Relaxed surfaces of Na2TaW5N8 (P3m1)

Miller indices refer to the conventional cell with roughly a = 2.9 Å, c = 23.1 Å. A slab's termination, or an adsorbate's site, needn't be the most stable one. Unless it was free, the lattice is the bulk crystal's, which may come from another functional.

A (0001) slab (16 N, 4 Na, 2 Ta and 10 W atoms), relaxed in RPBE with the first 15 atoms held:
32
Lattice="2.933 0 0 0 5.0802 0 0 0 38.3793" pbc="T T F"
Na 0 5.078 6.348
N 1.467 0.845 7.956
N 0 3.389 7.973
W 0 1.703 9.156
W 1.467 4.226 9.183
N 1.467 0.847 10.612
N 0 3.387 10.612
W 0 1.693 12.046
W 1.467 4.233 12.046
N 1.467 0.847 13.271
N 0 3.387 13.271
Na 0 0 15.039
Na 1.467 2.54 15.039
N 0 1.693 16.826
N 1.467 4.233 16.826
W 1.467 0.847 18.046
W 0 3.387 18.046
N 0 1.693 19.488
N 1.467 4.234 19.488
Ta 1.467 0.847 20.933
Ta 0 3.386 20.932
N 0 1.692 22.424
N 1.467 4.235 22.423
W 1.467 0.851 23.825
W 0 3.383 23.816
N 0 1.69 25.23
N 1.467 4.237 25.214
W 1.467 0.838 26.706
W 0 3.396 26.668
N 0 1.699 27.891
N 1.467 4.23 27.866
Na 1.467 2.547 29.526

A (0001) slab with O added as an adsorbate (64 N, 16 Na, 1 O, 8 Ta and 40 W atoms), relaxed in RPBE with the first 68 atoms held:
129
Lattice="5.8661 5.0802 0 -5.8661 5.0802 0 0 0 38.3793" pbc="T T F"
Na -1.467 2.544 6.357
Na 1.467 2.544 6.357
Na -1.467 7.624 6.357
Na 1.467 7.624 6.357
N 0 1.697 7.992
N -4.4 4.23 8.013
N -1.467 4.23 8.013
N 1.467 4.23 8.013
N 4.4 4.23 8.013
N -2.933 6.777 7.992
N 0 6.777 7.992
N 2.933 6.777 7.992
W -2.933 3.395 9.211
W 0 3.395 9.211
W 2.933 3.395 9.211
W -4.4 5.918 9.179
W -1.467 5.918 9.179
W 1.467 5.918 9.179
W 4.4 5.918 9.179
W 0 8.475 9.211
N 0 1.693 10.657
N -4.4 4.233 10.657
N -1.467 4.233 10.657
N 1.467 4.233 10.657
N 4.4 4.233 10.657
N -2.933 6.774 10.657
N 0 6.774 10.657
N 2.933 6.774 10.657
W -2.933 3.387 12.063
W 0 3.387 12.063
W 2.933 3.387 12.063
W -4.4 5.927 12.063
W -1.467 5.927 12.063
W 1.467 5.927 12.063
W 4.4 5.927 12.063
W 0 8.467 12.063
N 0 1.693 13.453
N -4.4 4.233 13.453
N -1.467 4.233 13.453
N 1.467 4.233 13.453
N 4.4 4.233 13.453
N -2.933 6.774 13.453
N 0 6.774 13.453
N 2.933 6.774 13.453
Ta -2.933 3.387 14.948
Ta 0 3.387 14.948
Ta 2.933 3.387 14.948
Ta -4.4 5.927 14.948
Ta -1.467 5.927 14.948
Ta 1.467 5.927 14.948
Ta 4.4 5.927 14.948
Ta 0 8.467 14.948
N 0 1.693 16.392
N -4.4 4.233 16.392
N -1.467 4.233 16.392
N 1.467 4.233 16.392
N 4.4 4.233 16.392
N -2.933 6.774 16.392
N 0 6.774 16.392
N 2.933 6.774 16.392
W -2.933 3.387 17.834
W 0 3.387 17.834
W 2.933 3.387 17.834
W -4.4 5.927 17.834
W -1.467 5.927 17.834
W 1.467 5.927 17.834
W 4.4 5.927 17.834
W 0 8.467 17.834
N -0.001 1.694 19.053
N -4.399 4.234 19.053
N -1.467 4.234 19.052
N 1.466 4.234 19.053
N 4.4 4.234 19.052
N -2.934 6.773 19.053
N 0 6.773 19.053
N 2.934 6.774 19.053
Na -0.001 0.009 20.843
Na 1.461 2.544 20.844
Na 2.934 5.089 20.843
Na -1.467 7.618 20.837
Na 1.472 7.625 20.844
Na -1.467 2.552 20.859
Na -2.929 5.08 20.855
Na -0.004 5.08 20.855
N -2.92 3.399 22.624
N -0.013 3.399 22.624
N 2.935 3.397 22.591
N -4.396 5.934 22.605
N -1.467 5.919 22.608
N 1.463 5.934 22.605
N 4.4 5.941 22.608
N -0.002 8.477 22.591
W 0.018 1.708 23.828
W -4.394 4.226 23.819
W 1.461 4.226 23.819
W 4.4 4.256 23.808
W -2.914 6.786 23.812
W -0.019 6.786 23.812
W 2.915 6.788 23.828
W -1.467 4.239 23.938
N -2.989 3.363 25.199
N 0.056 3.363 25.199
N 2.935 3.404 25.248
N -1.467 5.998 25.182
N -0.002 8.484 25.248
N -4.386 5.922 25.265
N 1.453 5.922 25.265
N 4.4 5.948 25.263
W 0.003 1.699 26.693
W -4.388 4.234 26.679
W 1.455 4.234 26.679
W 4.4 4.246 26.674
W -2.933 6.783 26.652
W 0 6.783 26.652
W 2.93 6.779 26.693
N 2.935 3.393 27.876
N -4.39 5.93 27.89
N 1.457 5.93 27.89
N 4.4 5.915 27.911
N -1.467 6.098 27.94
N -0.002 8.473 27.876
N -3.057 3.312 27.984
N 0.123 3.312 27.984
W -1.467 4.247 28.391
Na -5.793 5.098 29.53
Na 2.86 5.098 29.53
Na -3.061 6.828 29.714
Na 0.128 6.828 29.714
O -1.467 4.486 30.178

A (0001) slab (64 N, 16 Na, 8 Ta and 40 W atoms), relaxed in RPBE with the first 68 atoms held:
128
Lattice="5.8661 5.0802 0 -5.8661 5.0802 0 0 0 38.3793" pbc="T T F"
Na -1.467 2.544 6.357
Na 1.467 2.544 6.357
Na -1.467 7.624 6.357
Na 1.467 7.624 6.357
N 0 1.697 7.992
N -4.4 4.23 8.013
N -1.467 4.23 8.013
N 1.467 4.23 8.013
N 4.4 4.23 8.013
N -2.933 6.777 7.992
N 0 6.777 7.992
N 2.933 6.777 7.992
W -2.933 3.395 9.211
W 0 3.395 9.211
W 2.933 3.395 9.211
W -4.4 5.918 9.179
W -1.467 5.918 9.179
W 1.467 5.918 9.179
W 4.4 5.918 9.179
W 0 8.475 9.211
N 0 1.693 10.657
N -4.4 4.233 10.657
N -1.467 4.233 10.657
N 1.467 4.233 10.657
N 4.4 4.233 10.657
N -2.933 6.774 10.657
N 0 6.774 10.657
N 2.933 6.774 10.657
W -2.933 3.387 12.063
W 0 3.387 12.063
W 2.933 3.387 12.063
W -4.4 5.927 12.063
W -1.467 5.927 12.063
W 1.467 5.927 12.063
W 4.4 5.927 12.063
W 0 8.467 12.063
N 0 1.693 13.453
N -4.4 4.233 13.453
N -1.467 4.233 13.453
N 1.467 4.233 13.453
N 4.4 4.233 13.453
N -2.933 6.774 13.453
N 0 6.774 13.453
N 2.933 6.774 13.453
Ta -2.933 3.387 14.948
Ta 0 3.387 14.948
Ta 2.933 3.387 14.948
Ta -4.4 5.927 14.948
Ta -1.467 5.927 14.948
Ta 1.467 5.927 14.948
Ta 4.4 5.927 14.948
Ta 0 8.467 14.948
N 0 1.693 16.392
N -4.4 4.233 16.392
N -1.467 4.233 16.392
N 1.467 4.233 16.392
N 4.4 4.233 16.392
N -2.933 6.774 16.392
N 0 6.774 16.392
N 2.933 6.774 16.392
W -2.933 3.387 17.834
W 0 3.387 17.834
W 2.933 3.387 17.834
W -4.4 5.927 17.834
W -1.467 5.927 17.834
W 1.467 5.927 17.834
W 4.4 5.927 17.834
W 0 8.467 17.834
N -0.001 1.694 19.053
N -4.399 4.234 19.053
N -1.467 4.233 19.052
N 1.466 4.234 19.053
N 4.4 4.234 19.053
N -2.933 6.773 19.053
N 0 6.773 19.053
N 2.934 6.774 19.053
Na 0 0.005 20.842
Na 1.463 2.539 20.842
Na 2.933 5.085 20.842
Na -1.467 7.614 20.836
Na 1.47 7.619 20.842
Na -1.467 2.548 20.857
Na -2.928 5.075 20.855
Na -0.005 5.075 20.855
N -2.924 3.386 22.62
N -0.009 3.386 22.62
N 2.936 3.389 22.591
N -4.392 5.925 22.608
N -1.467 5.916 22.609
N 1.459 5.925 22.608
N 4.4 5.934 22.609
N -0.003 8.47 22.591
W 0.022 1.697 23.828
W -4.398 4.215 23.82
W 1.465 4.215 23.82
W 4.4 4.247 23.808
W -2.914 6.778 23.817
W -0.019 6.778 23.817
W 2.911 6.777 23.828
W -1.467 4.228 23.933
N -2.998 3.347 25.191
N 0.065 3.347 25.191
N -1.467 5.993 25.183
N 2.937 3.395 25.251
N -4.379 5.914 25.268
N 1.446 5.914 25.268
N 4.4 5.944 25.269
N -0.004 8.475 25.251
W 0.003 1.698 26.701
W -4.387 4.226 26.689
W 1.453 4.226 26.689
W 4.4 4.24 26.671
W -2.922 6.77 26.672
W -0.011 6.77 26.672
W 2.93 6.778 26.701
N 2.94 3.396 27.872
N -4.392 5.927 27.892
N 1.459 5.927 27.892
N 4.4 5.907 27.908
N -0.007 8.476 27.872
N -3.092 3.294 28.022
N 0.159 3.294 28.022
W -1.467 4.215 27.955
N -1.467 6.101 28.021
Na -5.804 5.113 29.552
Na 2.871 5.113 29.552
Na -3.159 6.953 29.702
Na 0.226 6.953 29.702
